Relaxed surfaces of CdZnO2 (P3m1)

Miller indices refer to the conventional cell with roughly a = 3.4 Å, c = 5.7 Å. A slab's termination, or an adsorbate's site, needn't be the most stable one. Unless it was free, the lattice is the bulk crystal's, which may come from another functional.

A (10-10) slab (5 Cd, 10 O and 5 Zn atoms), relaxed in r2SCAN with the first 8 atoms held:
20
Lattice="3.3807 0 0 0 5.6225 0 0 0 27.067" pbc="T T F"
Zn 0 2.777 11.094
O 0 4.713 11.094
Cd 0 0.007 13.046
O 0 2.205 13.046
Zn 1.69 2.777 14.021
O 1.69 4.713 14.021
Cd 1.69 0.007 15.973
O 1.69 2.205 15.973
Cd 0 0.092 7.279
O 0 2.158 7.458
O 1.69 4.69 8.05
Zn 1.69 2.735 8.224
Cd 1.69 5.609 10.089
O 1.69 2.181 10.2
Zn 0 2.839 16.819
O 0 4.765 17.032
O 0 2.157 18.743
Cd 0 5.606 19.149
Zn 1.69 2.96 19.313
O 1.69 4.656 20.012

A (11-20) slab (7 Cd, 14 O and 7 Zn atoms), relaxed in r2SCAN:
28
Lattice="5.6225 0 0 0 5.8555 0 0 0 24.5221" pbc="T T F"
O 4.616 3.82 6.972
Cd 5.617 5.659 7.141
O 2.055 5.813 7.483
Zn 2.917 4.149 7.662
Cd 5.601 2.902 8.687
O 4.707 0.935 8.756
Zn 2.763 1.027 8.954
O 2.167 2.935 8.999
Cd 0.023 0.021 10.511
O 4.764 3.881 10.482
O 2.23 0.011 10.632
Zn 2.814 3.941 10.645
Zn 2.827 1 12.261
O 4.783 0.974 12.261
O 2.232 2.935 12.261
Cd 0.012 2.973 12.261
O 2.23 0.011 13.89
Zn 2.814 3.941 13.877
Cd 0.023 0.021 14.011
O 4.764 3.881 14.04
O 2.167 2.935 15.523
Zn 2.763 1.027 15.569
O 4.707 0.935 15.766
Cd 5.601 2.902 15.835
Zn 2.917 4.149 16.86
O 2.055 5.813 17.039
Cd 5.617 5.659 17.381
O 4.616 3.82 17.551
